Relaxed structures: Zn0.125Cd0.875Te/Zn0.25Cd0.4375Mg0.3125Te on Zn0.25Cd0.75Te(001)

Each layer is strained to the substrate's lattice, and an alloy is one quasirandom cell.

Bulk Zn0.25Cd0.4375Mg0.3125Te, strained in its (001) plane (7 Cd, 5 Mg, 16 Te and 4 Zn atoms), relaxed in r2SCAN+rVV10:
32
Lattice="9.0764 0 0 0 9.0764 0 0 0 12.713" pbc="T T T"
Mg 0.057 4.54 0.768
Mg 4.481 4.539 0.766
Cd 0.076 9.067 0.765
Mg 4.485 9.074 0.768
Te 6.784 0.003 2.332
Te 6.805 4.536 2.281
Te 2.271 4.62 2.447
Te 2.317 8.992 2.507
Mg 2.294 2.294 3.974
Cd 6.773 2.291 3.998
Zn 2.29 6.78 3.998
Cd 6.775 6.786 3.992
Te 0.104 6.802 5.492
Te 0.036 2.271 5.558
Te 4.422 6.701 5.591
Te 4.491 2.38 5.661
Cd 0.052 4.557 7.197
Zn 4.466 4.559 7.186
Cd 0.074 9.054 7.18
Cd 4.476 9.058 7.165
Te 6.692 4.528 8.638
Te 6.81 0.02 8.731
Te 2.365 4.542 8.836
Te 2.278 9.075 8.93
Zn 2.293 2.292 10.323
Mg 6.781 2.296 10.303
Zn 2.297 6.786 10.319
Cd 6.788 6.785 10.317
Te 0.085 2.303 11.814
Te 0.109 6.768 11.823
Te 4.454 2.27 11.868
Te 4.435 6.807 11.88

A superlattice of the two layers (30 Cd, 9 Mg, 48 Te and 9 Zn atoms), relaxed in r2SCAN:
96
Lattice="9.0764 0 0 0 9.0764 0 0 0 38.704" pbc="T T T"
Cd 4.558 0.002 0.836
Zn 9.062 0.014 0.834
Cd 4.563 4.547 0.829
Cd 9.06 4.544 0.809
Te 2.166 0 2.351
Te 6.911 0.084 2.42
Te 2.27 4.541 2.445
Te 6.815 4.444 2.516
Zn 6.834 2.242 4.019
Cd 6.825 6.83 4.039
Cd 2.26 2.243 4.059
Cd 2.251 6.837 4.056
Te 4.658 2.253 5.574
Te 8.969 2.266 5.606
Te 4.542 6.811 5.689
Te 9.073 6.806 5.722
Cd 4.557 0.029 7.315
Cd 9.058 0.033 7.327
Cd 4.559 4.5 7.319
Cd 9.059 4.501 7.333
Te 2.27 0.008 8.969
Te 6.806 0 9.001
Te 2.264 4.53 8.994
Te 6.814 4.536 9.026
Cd 2.24 2.255 10.662
Cd 6.836 2.254 10.673
Cd 2.237 6.823 10.674
Cd 6.833 6.821 10.681
Te 4.538 2.268 12.282
Te 4.544 6.805 12.315
Te 0 2.168 12.379
Te 9.063 6.918 12.413
Cd 9.051 4.526 13.942
Cd 4.57 0.017 13.965
Zn 9.051 0.027 13.957
Cd 4.576 4.518 13.96
Te 2.165 0.009 15.454
Te 6.916 0.111 15.563
Te 2.271 4.533 15.558
Te 6.818 4.424 15.667
Cd 2.251 6.844 17.15
Cd 6.828 6.837 17.146
Cd 2.26 2.236 17.181
Zn 6.838 2.238 17.19
Te 4.641 2.236 18.723
Te 8.993 2.277 18.769
Te 0.003 6.79 18.834
Te 4.538 6.828 18.789
Mg 4.53 4.525 20.336
Mg 4.532 0.003 20.389
Mg 0.011 4.525 20.413
Cd 0.021 0.008 20.466
Te 6.786 4.53 21.946
Te 6.752 0.003 22.04
Te 2.293 4.597 22.007
Te 2.335 9.004 22.102
Mg 2.291 2.295 23.587
Zn 2.298 6.769 23.583
Cd 6.758 2.3 23.668
Cd 6.768 6.772 23.652
Te 0.123 6.795 25.111
Te 0.048 2.268 25.187
Te 4.403 6.697 25.223
Te 4.463 2.378 25.301
Cd 0.057 4.555 26.827
Zn 4.459 4.557 26.816
Cd 0.077 9.047 26.812
Cd 4.471 9.055 26.803
Te 6.69 4.519 28.268
Te 6.808 0.023 28.375
Te 2.367 4.539 28.47
Te 2.278 0 28.576
Zn 2.3 2.3 29.968
Mg 6.777 2.302 29.954
Zn 2.301 6.779 29.95
Cd 6.776 6.774 29.952
Te 0.088 2.331 31.441
Te 0.109 6.748 31.439
Te 4.452 2.292 31.532
Te 4.426 6.788 31.531
Cd 0.084 9.068 33.049
Mg 0.072 4.55 33.126
Mg 4.465 9.069 33.102
Mg 4.461 4.55 33.175
Te 6.828 4.546 34.639
Te 6.799 9.073 34.593
Te 2.285 8.999 34.826
Te 2.238 4.632 34.872
Mg 2.232 2.258 36.34
Cd 6.835 2.25 36.285
Cd 6.835 6.83 36.307
Zn 2.231 6.836 36.391
Te 4.524 2.27 37.879
Te 4.464 6.817 37.853
Te 0.006 2.161 37.986
Te 0.064 6.924 37.961
